Relaxed crystal structures

Ti5P3 (P63/mcm), relaxed in r2SCAN:
{"group": "P6_3/mcm", "cell": {"a": 7.27, "c": 5.05}, "sites": [["Ti", "4d", "1/3", "2/3", 0], ["Ti", "6g", 0.2582, 0, 0.25], ["P", "6g", 0.6164, 0, 0.25]]}

Ti3Mo2Si3 (P63/mcm), relaxed in r2SCAN:
{"group": "P6_3/mcm", "cell": {"a": 7.392, "c": 5.085}, "sites": [["Mo", "4d", "1/3", "2/3", 0], ["Ti", "6g", 0.2468, 0, 0.25], ["Si", "6g", 0.6063, 0, 0.25]]}

Ti2Ta3Si3 (P63/mcm), relaxed in r2SCAN:
{"group": "P6_3/mcm", "cell": {"a": 7.47, "c": 5.083}, "sites": [["Ti", "4d", "1/3", "2/3", 0], ["Ta", "6g", 0.2416, 0, 0.25], ["Si", "6g", 0.5994, 0, 0.25]]}

Ti2Ta3P3 (P63/mcm), relaxed in r2SCAN:
{"group": "P6_3/mcm", "cell": {"a": 7.275, "c": 5.079}, "sites": [["Ti", "4d", "1/3", "2/3", 0], ["Ta", "6g", 0.2499, 0, 0.25], ["P", "6g", 0.6053, 0, 0.25]]}

Ti2Ta3Ir3 (P63/mcm), relaxed in r2SCAN:
{"group": "P6_3/mcm", "cell": {"a": 7.764, "c": 5.025}, "sites": [["Ti", "4d", "1/3", "2/3", 0], ["Ta", "6g", 0.2462, 0, 0.25], ["Ir", "6g", 0.5959, 0, 0.25]]}

Ti2W3Si3 (P63/mcm), relaxed in r2SCAN:
{"group": "P6_3/mcm", "cell": {"a": 7.247, "c": 5.018}, "sites": [["Ti", "4d", "1/3", "2/3", 0], ["W", "6g", 0.2427, 0, 0.25], ["Si", "6g", 0.6011, 0, 0.25]]}

Ti2Ta3Pt3 (P63/mcm), relaxed in r2SCAN:
{"group": "P6_3/mcm", "cell": {"a": 7.915, "c": 4.918}, "sites": [["Ti", "4d", "1/3", "2/3", 0], ["Ta", "6g", 0.2426, 0, 0.25], ["Pt", "6g", 0.5944, 0, 0.25]]}

Ti2V3P3 (P63/mcm), relaxed in r2SCAN:
{"group": "P6_3/mcm", "cell": {"a": 7.043, "c": 4.979}, "sites": [["Ti", "4d", "1/3", "2/3", 0], ["V", "6g", 0.2595, 0, 0.25], ["P", "6g", 0.6197, 0, 0.25]]}
